Relaxed structures from a DFT study of these cases:
- an O vacancy with added N near the interface of amorphous Al2O3 on amorphous InGaZn4O7
- an O vacancy near the interface of amorphous Al2O3 on amorphous InGaZn4O7

They can include metastable forms and reference structures, such as a clean host or a free molecule. Learned potentials proposed many of the starting structures, and made any amorphous part.

A periodic cell (Al52Ga11In11NO154Zn44, net moment 1 μB), relaxed in r2SCAN:
273
Lattice="11 0 0 0 11 0 0 0 25.5228" pbc="T T T"
Zn 3.563 4.394 0.049
Al 3.617 1.351 0.053
Zn 0.551 1.33 0.208
O 5.517 3.898 0.178
O 8.557 7.75 0.175
Al 10.679 4.578 0.357
Zn 2.245 6.967 0.382
Zn 5.085 8.631 0.38
Ga 6.638 0.497 0.516
Zn 10.512 7.9 0.45
O 6.997 9.727 0.583
In 7.556 5.812 0.669
O 3.204 8.84 0.793
Zn 8.616 2.298 1.427
O 2.989 5.598 1.446
O 6.006 7.195 1.432
O 3.955 1.869 1.71
O 10.422 1.553 1.839
O 6.871 1.363 2.123
O 7.761 3.977 2.071
O 10.849 4.471 2.148
O 0.871 7.601 2.096
In 7.746 8.449 2.124
In 5.699 3.194 2.281
Zn 4.46 6.516 2.39
Zn 1.352 5.698 2.589
O 8.688 6.596 2.567
Zn 2.362 8.895 2.637
Zn 10.729 10.891 2.807
O 9.542 9.362 2.955
O 1.677 10.676 3.042
Ga 3.051 0.949 3.06
Zn 0.335 2.773 3.171
O 4.872 4.876 3.332
Zn 10.485 7.682 3.537
In 8.948 4.816 3.643
O 3.797 7.906 3.627
O 6.953 9.58 3.657
O 2.163 2.433 3.808
O 4.409 10.979 3.821
Zn 6.317 0.616 3.851
O 5.486 2.507 4.392
Zn 5.262 8.957 4.448
O 1.954 5.461 4.451
Ga 8.652 10.015 4.604
O 10.206 3.362 4.713
In 3.429 3.842 4.678
O 10.29 0.163 4.796
Zn 5.741 5.756 4.84
O 0.93 8.371 4.85
O 9.961 6.3 5.041
Zn 2.61 7.297 5.083
Zn 1.022 10.317 5.243
O 7.568 5.017 5.277
O 7.675 0.439 5.354
O 6.36 7.388 5.575
Zn 4.32 0.546 5.694
In 0.384 4.822 5.756
O 8.931 8.638 5.797
Zn 9.448 1.579 5.91
Ga 8.135 6.862 5.917
O 4.655 4.663 6.103
O 2.466 0.255 6.171
In 6.464 3.244 6.179
O 5.063 9.765 6.211
In 10.761 7.946 6.608
O 1.856 3.585 6.656
O 3.282 7.725 6.834
Zn 6.658 10.798 6.91
O 5.422 1.464 7.045
Zn 1.547 1.656 7.018
O 8.22 2.476 7.135
Zn 5.38 8.158 7.253
O 0.596 6.165 7.431
O 0.797 9.52 7.425
Zn 2.867 9.608 7.388
O 10.732 1.494 7.584
O 8.759 6.892 7.735
Zn 4.698 5.12 7.986
O 6.266 4.039 8.211
Zn 2.37 6.796 8.226
O 6.774 9.602 8.418
Zn 9.725 2.875 8.532
Ga 1.999 3.838 8.519
O 5.612 6.759 8.542
Zn 4.257 1.187 8.575
Zn 0.078 10.848 8.623
Zn 7.009 2.343 8.776
O 2.586 2.121 8.887
Zn 7.316 5.626 8.851
Zn 10.261 5.726 8.94
O 3.874 10.302 8.919
O 3.133 5.128 9.133
In 8.368 8.507 9.166
O 8.81 4.475 9.335
O 0.415 4.01 9.406
O 9.546 10.145 9.673
O 2.37 7.737 9.848
O 5.709 1.392 9.932
O 8.578 2.044 10.055
Zn 5.712 10.226 10.063
O 10.441 7.156 10.238
O 1.185 10.973 10.244
O 7.542 7.072 10.426
Zn 5.537 7.279 10.4
In 2.863 9.613 10.684
Ga 8.582 0.375 10.801
In 2.156 1.703 10.975
Ga 1.085 7.27 11.045
Ga 8.435 3.682 11.093
Zn 3.475 5.117 11.221
O 4.781 8.845 11.247
O 6.613 3.912 11.335
O 7.213 10.329 11.313
Ga 5.42 2.481 11.377
Zn 0.423 4.405 11.364
Zn 10.805 9.991 11.399
O 3.717 3.194 11.514
Zn 8.995 6.943 11.734
O 3.493 0.319 11.812
O 9.619 4.942 11.829
O 4.947 6.144 11.945
O 1.708 5.777 12.037
O 1.208 8.816 12.036
O 9.789 0.427 12.173
O 0.735 2.671 12.153
O 9.423 8.644 12.635
Zn 6.479 5.308 12.764
O 8.458 2.642 12.854
Zn 4.746 7.849 12.981
Zn 7.766 9.573 13
O 5.642 1.627 13.112
Ga 10.19 1.99 13.119
Al 4.13 0.533 13.412
O 8.012 6.229 13.602
Zn 0.032 8.585 13.683
Zn 9.676 5.275 13.782
O 3.019 7.527 13.873
Zn 4.307 3.27 14.04
Al 2.001 6.074 14.018
Ga 7.116 2.431 14.087
Zn 1.577 2.688 14.143
O 6.357 8.315 14.104
O 2.72 4.432 14.221
O 0.216 6.666 14.213
O 3.202 1.662 14.292
O 6.183 4.076 14.324
O 4.245 9.974 14.316
O 0.217 1.238 14.395
O 10.513 3.711 14.383
O 7.241 10.637 14.567
O 1.26 9.62 14.828
Al 2.877 8.914 14.938
Al 7.589 7.304 14.967
Al 5.817 9.769 15.23
Al 0.384 10.993 15.539
O 7.819 1.905 15.726
O 9.07 7.808 15.835
Al 8.165 0.198 15.927
O 9.731 10.403 15.919
O 4.345 5.702 16.006
O 1.808 6.014 15.981
Al 0.159 6.71 16.044
O 4.577 3.252 16.142
Al 10.732 3.761 16.105
Al 2.95 4.444 16.139
Al 5.883 4.764 16.053
O 1.475 3.262 16.249
O 6.847 6.355 16.236
O 5.362 0.18 16.48
O 10.074 5.405 16.569
O 3.193 8.416 16.591
O 6.413 8.917 16.691
O 7.359 4.124 17.009
Al 9.736 8.968 16.963
O 0.888 0.536 17.054
Al 4.807 1.77 17.067
O 0.333 8.189 17.066
O 9.839 2.84 17.247
Al 3.502 6.501 17.403
Al 1.591 2.005 17.522
Al 7.947 2.489 17.523
Al 8.501 5.377 17.521
O 7.78 0.075 17.683
Al 6.412 7.474 17.788
Al 1.921 8.658 17.826
O 3.261 1.537 17.915
O 3.06 4.732 17.927
Al 6.116 10.289 17.939
O 6.121 2.294 18.205
O 5.018 6.572 18.429
O 7.765 6.619 18.572
O 2.417 7.205 18.63
O 9.468 9.438 18.663
O 2.184 10.043 18.843
O 1.079 2.945 18.923
O 8.758 1.926 19.126
Al 10.178 3.091 19.105
O 9.164 4.597 19.078
O 5.939 8.861 19.067
Al 8.952 0.161 19.247
N 5.136 0.172 19.316
Al 3.29 0.359 19.252
Al 2.499 4.185 19.483
Al 5.733 3.093 19.719
O 6.444 4.694 20.037
O 3.934 3.098 20.107
O 1.127 5.299 20.072
Al 8.175 5.629 20.147
Al 5.184 5.936 20.071
Al 9.989 8.507 20.062
O 0.715 8.407 20.158
O 10.661 0.26 20.268
Al 2.012 6.966 20.337
Al 1.163 10.142 20.431
O 9.326 6.997 20.469
O 3.565 5.579 20.636
Al 5.029 8.651 20.575
O 7.792 10.807 20.575
O 2.404 0.436 20.795
Al 6.153 0.377 20.918
O 10.521 3.042 20.947
O 3.299 8.345 20.986
O 5.934 2.114 21.178
O 5.851 7.163 21.181
Al 0.561 4.372 21.431
Al 10.743 1.442 21.674
O 9.53 9.18 21.658
O 5.306 9.987 21.663
Al 4.27 2.632 21.85
O 8.365 5.545 22.026
O 2.175 3.77 22.052
O 1.826 6.641 22.148
Al 9.027 7.295 22.195
Al 8.428 10.487 22.237
O 0.946 10.065 22.375
O 9.243 1.135 22.544
Al 3.278 5.336 22.511
Al 2.342 0.323 22.585
O 3.961 1.144 22.763
O 4.705 4.088 22.824
Al 2.965 8.072 22.757
O 1.062 1.62 22.947
O 6.836 0.335 22.978
O 10.78 4.815 22.976
O 7.629 7.937 23.009
Al 5.97 7.22 23.08
O 4.207 6.831 23.16
Al 8.949 4.585 23.348
O 10.43 7.486 23.293
O 7.548 3.383 23.411
Al 10.616 9.303 23.389
Al 5.058 10.565 23.389
O 3.252 9.849 23.497
Al 7.899 1.666 23.557
Al 0.816 6.354 23.672
Al 1.642 3.265 23.781
O 8.961 9.947 23.907
Al 6.033 4.221 24.006
O 2.276 5.093 24.099
O 5.75 8.871 24.096
O 6.53 5.884 24.212
O 1.936 7.865 24.239
Al 7.696 8.885 24.559
O 3.025 2.737 24.76
Al 2.118 9.57 25.024
O 5.046 0.419 25.084
O 0.397 3.16 25.12
O 9.07 4.733 25.134
O 0.294 9.536 25.103
O 8.012 1.47 25.282
O 0.341 6.145 25.442
O 2.174 0.322 25.519

A periodic cell (Al52Ga11In11NO154Zn44, charge +1), relaxed in r2SCAN:
273
Lattice="11 0 0 0 11 0 0 0 25.5228" pbc="T T T"
O 2.146 0.335 0.053
Al 3.591 1.365 0.089
Zn 3.553 4.407 0.063
Zn 0.524 1.342 0.239
O 5.517 3.934 0.178
O 8.523 7.74 0.17
Al 10.637 4.57 0.373
Zn 2.189 6.971 0.428
Zn 5.056 8.632 0.424
Ga 6.629 0.5 0.537
Zn 10.473 7.894 0.475
O 6.98 9.73 0.604
In 7.517 5.8 0.671
O 3.174 8.84 0.819
Zn 8.602 2.296 1.439
O 5.988 7.189 1.442
O 2.968 5.595 1.46
O 3.947 1.888 1.734
O 10.399 1.551 1.86
O 6.865 1.37 2.134
O 7.748 3.977 2.075
O 0.86 7.588 2.097
In 7.734 8.437 2.135
O 10.824 4.459 2.162
In 5.691 3.197 2.293
Zn 4.441 6.507 2.401
Zn 1.334 5.676 2.608
O 8.685 6.59 2.562
Zn 2.346 8.886 2.674
Zn 10.724 10.883 2.813
O 9.538 9.352 2.954
Ga 3.045 0.946 3.076
O 1.67 10.674 3.058
Zn 0.328 2.76 3.19
O 4.867 4.872 3.34
Zn 10.479 7.676 3.543
In 8.95 4.81 3.642
O 3.794 7.9 3.636
O 6.951 9.575 3.665
O 2.155 2.425 3.827
O 4.411 10.967 3.812
Zn 6.32 0.607 3.853
O 5.47 2.498 4.403
Zn 5.254 8.959 4.447
O 1.953 5.449 4.459
Ga 8.656 10.008 4.607
O 10.205 3.355 4.729
In 3.433 3.832 4.689
O 10.295 0.15 4.802
Zn 5.745 5.756 4.842
O 0.943 8.364 4.839
O 9.967 6.293 5.04
Zn 2.616 7.276 5.092
Zn 1.034 10.312 5.244
O 7.679 0.437 5.348
O 7.572 5.011 5.275
O 6.376 7.387 5.569
Zn 4.338 0.561 5.68
In 0.388 4.81 5.764
O 8.944 8.634 5.802
Zn 9.457 1.573 5.901
Ga 8.15 6.856 5.91
O 4.665 4.662 6.106
O 2.487 0.255 6.164
In 6.475 3.242 6.175
O 5.055 9.764 6.216
In 10.78 7.941 6.601
O 1.877 3.576 6.656
O 3.304 7.706 6.833
Zn 6.663 10.795 6.9
O 5.439 1.462 7.041
Zn 1.558 1.653 6.993
O 8.236 2.469 7.127
Zn 5.395 8.146 7.237
O 0.62 6.16 7.429
O 0.833 9.505 7.418
Zn 2.913 9.604 7.361
O 10.756 1.479 7.58
O 8.784 6.88 7.725
Zn 4.722 5.119 7.982
O 6.286 4.031 8.21
Zn 2.389 6.79 8.227
O 6.794 9.608 8.41
Zn 9.75 2.867 8.508
Ga 2.03 3.825 8.514
O 5.641 6.755 8.531
Zn 4.274 1.172 8.559
Zn 0.117 10.835 8.613
Zn 7.035 2.333 8.763
Zn 7.345 5.615 8.831
O 2.624 2.121 8.915
Zn 10.293 5.716 8.936
O 3.897 10.29 8.915
O 3.162 5.112 9.141
In 8.385 8.502 9.126
O 8.841 4.464 9.313
O 0.448 3.999 9.397
O 9.583 10.118 9.666
O 5.735 1.375 9.914
O 2.422 7.709 9.863
O 8.62 2.028 10.039
Zn 5.741 10.223 10.054
O 10.487 7.142 10.238
O 1.214 10.958 10.245
O 7.576 7.068 10.402
Zn 5.572 7.285 10.381
In 2.895 9.6 10.671
Ga 8.623 0.358 10.774
In 2.199 1.682 10.981
Ga 1.126 7.252 11.047
Ga 8.489 3.665 11.066
Zn 3.521 5.111 11.187
O 4.817 8.843 11.241
O 6.663 3.874 11.307
Zn 0.489 4.377 11.344
O 7.242 10.342 11.308
Ga 5.474 2.444 11.367
Zn 10.842 9.969 11.382
O 3.787 3.192 11.602
Zn 9.037 6.936 11.691
O 3.524 0.299 11.817
O 9.689 4.906 11.793
O 4.982 6.139 11.928
O 1.754 5.763 12.046
O 1.236 8.797 12.041
O 9.811 0.392 12.174
O 0.783 2.649 12.161
Zn 6.516 5.277 12.699
O 9.44 8.613 12.67
O 8.509 2.636 12.853
Zn 4.777 7.845 12.959
Zn 7.822 9.618 12.986
O 5.694 1.571 13.096
Ga 10.23 1.961 13.097
Al 4.166 0.518 13.416
O 8.078 6.191 13.484
Zn 9.755 5.255 13.727
Zn 0.064 8.577 13.683
Zn 4.291 3.282 13.895
O 3.065 7.525 13.877
Al 2.051 6.075 13.989
Ga 7.142 2.408 14.053
O 6.392 8.32 14.09
Zn 1.604 2.682 14.157
O 2.752 4.447 14.247
O 0.276 6.655 14.242
O 3.236 1.661 14.283
O 6.186 4.04 14.255
O 4.278 9.96 14.327
O 0.227 1.243 14.414
O 10.577 3.717 14.389
O 7.283 10.602 14.604
Al 7.673 7.282 14.805
O 1.286 9.619 14.828
Al 2.901 8.914 14.936
Al 5.851 9.729 15.221
Al 0.419 10.991 15.545
O 7.835 1.915 15.716
O 9.015 7.838 15.811
Al 8.223 0.221 15.916
O 9.77 10.41 15.941
Al 5.904 4.711 15.96
O 1.906 6.043 16.024
O 6.826 6.316 15.984
O 4.594 3.265 16.107
Al 10.785 3.753 16.106
O 4.408 5.716 16.054
Al 0.262 6.695 16.064
Al 3.019 4.453 16.15
O 1.528 3.276 16.268
O 5.357 0.215 16.437
O 10.17 5.411 16.595
O 3.18 8.424 16.6
O 6.333 8.898 16.804
Al 9.724 8.95 16.949
Al 4.811 1.803 17.044
O 7.39 4.152 16.979
O 0.928 0.556 17.051
O 0.327 8.185 17.063
O 9.827 2.903 17.256
Al 3.488 6.561 17.381
Al 1.633 2.014 17.531
Al 7.929 2.496 17.516
Al 6.466 7.239 17.456
Al 8.643 5.272 17.551
O 7.768 0.087 17.66
Al 1.907 8.666 17.836
Al 6.106 10.384 17.839
O 3.299 1.534 17.941
O 3.13 4.768 17.952
O 6.113 2.325 18.2
O 7.781 6.57 18.418
O 5.048 6.818 18.422
O 9.432 9.445 18.643
O 2.407 7.22 18.655
O 1.091 2.958 18.914
O 2.151 10.041 18.86
O 8.762 1.915 19.107
Al 10.194 3.067 19.122
O 9.178 4.584 19.142
O 5.244 9.442 19.177
N 5.139 0.011 19.347
Al 8.939 0.156 19.26
Al 3.274 0.337 19.26
Al 2.492 4.217 19.477
Al 5.686 3.138 19.705
O 6.391 4.768 19.999
Al 5.147 6.04 20.022
O 3.897 3.135 20.104
O 1.1 5.292 20.08
Al 8.13 5.631 20.135
Al 9.93 8.538 20.062
O 0.647 8.384 20.15
O 10.644 0.237 20.274
Al 1.937 6.968 20.354
O 9.151 7.076 20.431
Al 1.157 10.106 20.464
O 3.547 5.644 20.628
O 7.747 10.768 20.568
Al 4.79 8.715 20.725
O 2.402 0.421 20.811
O 10.538 3.009 20.946
Al 6.128 0.363 20.999
O 5.86 2.103 21.126
O 5.773 7.292 21.128
O 3.101 8.419 21.066
Al 0.559 4.348 21.445
Al 10.735 1.415 21.69
O 9.513 9.191 21.674
O 5.22 10.015 21.763
Al 4.201 2.655 21.853
O 8.356 5.549 22.011
O 2.182 3.76 22.061
O 1.772 6.617 22.17
Al 8.973 7.311 22.191
Al 8.402 10.482 22.249
O 0.914 10.063 22.387
O 9.218 1.13 22.537
Al 3.254 5.355 22.517
Al 2.319 0.325 22.609
O 3.924 1.169 22.792
O 4.684 4.11 22.811
Al 2.861 8.08 22.823
O 6.809 0.364 22.955
O 1.045 1.619 22.963
O 10.758 4.792 22.978
O 7.578 7.972 22.993
O 4.163 6.877 23.137
Al 5.923 7.267 23.096
Al 8.926 4.588 23.346
O 10.384 7.476 23.286
O 7.521 3.39 23.392
Al 10.581 9.298 23.41
Al 5.003 10.585 23.458
Al 7.884 1.677 23.562
O 3.196 9.865 23.558
Al 0.766 6.335 23.693
Al 1.628 3.269 23.806
O 8.923 9.95 23.919
Al 6.011 4.239 23.996
O 2.255 5.095 24.109
O 5.716 8.884 24.137
O 6.496 5.908 24.182
O 1.867 7.862 24.282
Al 7.662 8.887 24.578
O 3.01 2.747 24.785
O 5.025 0.437 25.116
O 0.371 3.162 25.132
O 9.034 4.726 25.131
O 0.25 9.546 25.124
Al 2.074 9.586 25.079
O 7.989 1.477 25.284
O 0.293 6.134 25.453

A periodic cell (Al52Ga11In11NO154Zn44, charge +1), relaxed in r2SCAN:
273
Lattice="11 0 0 0 11 0 0 0 25.5228" pbc="T T T"
O 2.158 0.379 0.076
Al 3.601 1.408 0.079
Zn 3.578 4.477 0.069
Zn 0.521 1.363 0.238
O 5.553 4.038 0.193
O 8.525 7.794 0.16
Al 10.633 4.617 0.378
Zn 2.198 7.014 0.411
Zn 5.058 8.694 0.354
Ga 6.626 0.539 0.516
Zn 10.475 7.959 0.459
O 6.958 9.762 0.577
In 7.495 5.841 0.665
O 3.185 8.887 0.799
Zn 8.609 2.313 1.44
O 5.968 7.248 1.401
O 2.97 5.653 1.469
O 3.977 1.912 1.732
O 10.406 1.576 1.866
O 6.869 1.385 2.127
O 7.763 3.984 2.084
O 0.86 7.641 2.099
In 7.723 8.475 2.116
O 10.831 4.501 2.166
In 5.71 3.228 2.292
Zn 4.455 6.555 2.394
O 8.631 6.609 2.547
Zn 1.336 5.727 2.605
Zn 2.367 8.921 2.655
Zn 10.724 10.907 2.814
O 9.534 9.375 2.952
Ga 3.056 0.977 3.064
O 1.677 10.702 3.07
Zn 0.332 2.797 3.185
O 4.879 4.911 3.333
Zn 10.491 7.715 3.549
In 8.947 4.842 3.637
O 3.794 7.932 3.643
O 6.949 9.595 3.665
Zn 6.32 0.631 3.848
O 2.162 2.453 3.818
O 4.411 10.997 3.821
O 5.48 2.528 4.4
O 1.955 5.476 4.459
Zn 5.259 8.98 4.459
Ga 8.653 10.023 4.608
O 10.208 3.381 4.728
In 3.441 3.865 4.67
O 10.296 0.166 4.806
Zn 5.748 5.784 4.843
O 0.945 8.389 4.857
O 9.967 6.324 5.023
Zn 2.62 7.303 5.098
Zn 1.054 10.337 5.213
O 7.574 5.038 5.282
O 7.673 0.447 5.355
O 6.371 7.412 5.584
Zn 4.331 0.575 5.687
In 0.388 4.837 5.76
O 8.943 8.655 5.811
Zn 9.449 1.586 5.901
Ga 8.148 6.878 5.915
O 4.661 4.685 6.103
O 2.482 0.265 6.18
In 6.47 3.266 6.173
O 5.037 9.775 6.231
In 10.779 7.97 6.612
O 1.865 3.587 6.662
O 3.297 7.707 6.852
Zn 6.655 10.796 6.904
Zn 1.533 1.669 6.971
O 5.434 1.471 7.05
O 8.23 2.491 7.122
Zn 5.388 8.153 7.254
O 0.605 6.178 7.431
Zn 2.905 9.607 7.378
O 0.844 9.5 7.462
O 10.745 1.481 7.588
O 8.77 6.89 7.734
Zn 4.703 5.13 7.983
O 6.268 4.038 8.213
Zn 2.371 6.8 8.245
O 6.784 9.603 8.415
Zn 9.738 2.88 8.503
Ga 2.013 3.818 8.521
Zn 4.258 1.162 8.559
O 5.618 6.76 8.555
Zn 0.12 10.844 8.627
Zn 7.013 2.331 8.747
Zn 7.324 5.624 8.835
O 2.616 2.121 8.938
Zn 10.273 5.728 8.933
O 3.884 10.282 8.95
O 3.146 5.105 9.15
In 8.373 8.501 9.154
O 8.82 4.473 9.319
O 0.423 4.002 9.39
O 9.581 10.121 9.671
O 5.725 1.363 9.911
O 2.415 7.688 9.9
O 8.605 2.029 10.025
Zn 5.716 10.198 10.064
O 10.465 7.144 10.247
O 1.197 10.951 10.278
O 7.557 7.06 10.419
Zn 5.553 7.279 10.413
Ga 8.598 0.359 10.743
In 2.88 9.582 10.71
In 2.196 1.669 10.996
Ga 8.469 3.668 11.059
Ga 1.099 7.237 11.068
Zn 3.489 5.108 11.189
O 6.641 3.861 11.325
Zn 0.462 4.354 11.34
O 4.801 8.827 11.295
O 7.24 10.309 11.287
Ga 5.464 2.422 11.364
Zn 10.823 9.979 11.406
O 3.784 3.183 11.643
Zn 9.012 6.91 11.71
O 9.67 4.909 11.798
O 3.503 0.286 11.858
O 4.954 6.116 11.945
O 1.718 5.732 12.056
O 1.205 8.789 12.059
O 9.713 0.349 12.222
O 0.761 2.625 12.155
Zn 6.474 5.251 12.726
O 9.422 8.572 12.692
O 8.508 2.647 12.818
Zn 4.748 7.798 13.014
Zn 7.937 9.726 12.982
O 5.709 1.531 13.076
Ga 10.219 1.946 13.108
Al 4.187 0.474 13.448
O 8.036 6.132 13.522
Zn 9.723 5.186 13.738
Zn 0.048 8.533 13.7
Zn 4.263 3.28 13.841
O 2.997 7.47 13.878
Ga 7.135 2.406 14.008
Al 1.987 6.019 14.014
Zn 1.621 2.59 14.202
O 0.203 6.604 14.234
O 0.272 1.143 14.34
O 6.144 3.997 14.298
O 2.718 4.391 14.263
O 6.237 8.133 14.32
O 3.301 1.633 14.351
O 10.55 3.631 14.396
O 4.243 9.907 14.354
O 7.194 10.485 14.593
Al 7.63 7.175 14.872
Al 2.861 8.855 14.939
O 1.25 9.565 14.875
Al 5.793 9.629 15.306
Al 0.348 10.94 15.54
O 7.916 1.871 15.6
Al 8.167 0.158 15.849
O 8.987 7.756 15.844
O 9.694 10.312 15.849
Al 5.846 4.6 16.037
O 1.803 5.956 16.003
Al 10.775 3.704 16.114
O 4.394 5.681 16.055
O 6.942 6.128 16.142
Al 0.152 6.634 16.063
O 4.568 3.224 16.199
Al 2.968 4.417 16.168
O 1.508 3.192 16.294
O 5.336 0.155 16.447
O 10.052 5.326 16.561
O 3.148 8.34 16.59
Al 9.688 8.911 16.947
Al 4.659 1.7 17.019
O 6.405 8.905 16.952
O 0.681 0.554 17.071
O 0.273 8.117 17.077
O 7.258 3.909 17.152
O 9.841 2.829 17.267
Al 3.494 6.543 17.399
Al 8.083 2.305 17.472
Al 8.491 5.201 17.525
Al 6.477 7.215 17.517
O 7.774 0.265 17.609
Al 1.544 1.911 17.585
Al 1.864 8.613 17.832
O 3.187 1.361 17.893
O 3.094 4.762 17.952
Al 6.024 10.409 17.954
O 5.037 6.791 18.413
O 5.825 2.129 18.454
O 7.763 6.538 18.483
O 9.387 9.473 18.627
O 2.398 7.192 18.664
O 2.054 10.048 18.767
O 1.058 2.958 18.921
O 4.73 9.604 19.027
N 5.446 0.76 19.143
O 9.161 4.588 19.125
Al 3.485 0.092 19.172
O 8.756 1.94 19.169
Al 10.178 3.096 19.161
Al 8.989 0.186 19.285
Al 2.425 4.194 19.447
Al 5.591 3.268 19.845
Al 9.939 8.569 20.049
O 6.355 4.86 20.055
O 1.109 5.291 20.106
Al 8.157 5.658 20.137
Al 5.131 6.159 20.068
O 0.647 8.394 20.136
O 3.826 3.22 20.165
O 10.673 0.275 20.258
Al 1.956 6.98 20.372
O 9.18 7.101 20.43
Al 1.204 10.118 20.404
Al 4.709 8.889 20.621
O 7.752 10.817 20.558
O 2.553 0.317 20.748
O 3.552 5.745 20.683
Al 6.184 0.59 20.953
O 10.542 3.045 20.976
O 5.733 7.489 21.087
O 3.062 8.479 21.073
O 5.856 2.302 21.287
Al 0.569 4.376 21.486
O 5.173 10.251 21.6
Al 10.741 1.435 21.695
O 9.512 9.237 21.654
Al 4.109 2.755 21.922
O 8.366 5.594 22.012
O 2.194 3.796 22.119
O 1.756 6.655 22.188
Al 8.984 7.359 22.182
Al 8.385 10.515 22.24
O 0.912 10.112 22.353
Al 2.337 0.343 22.543
O 9.214 1.167 22.525
Al 3.25 5.436 22.551
O 3.883 1.25 22.83
Al 2.852 8.144 22.818
O 6.813 0.427 22.932
O 1.069 1.645 22.934
O 4.652 4.201 22.868
O 10.757 4.841 23.001
O 7.584 8.034 22.963
O 4.16 6.955 23.15
Al 5.911 7.368 23.052
O 10.381 7.534 23.29
O 7.531 3.451 23.413
Al 8.927 4.644 23.359
Al 10.587 9.357 23.388
Al 5.006 10.692 23.38
O 3.203 9.918 23.53
Al 7.889 1.732 23.555
Al 0.756 6.389 23.705
Al 1.629 3.311 23.841
O 8.926 10 23.906
Al 6.021 4.323 23.99
O 2.248 5.162 24.142
O 6.499 5.996 24.148
O 5.714 8.99 24.052
O 1.857 7.926 24.28
Al 7.669 8.935 24.557
O 3.006 2.814 24.83
O 5.037 0.502 25.081
O 0.351 3.192 25.134
O 9.03 4.786 25.143
O 0.252 9.621 25.109
Al 2.081 9.645 25.065
O 7.998 1.511 25.276
O 0.284 6.189 25.464
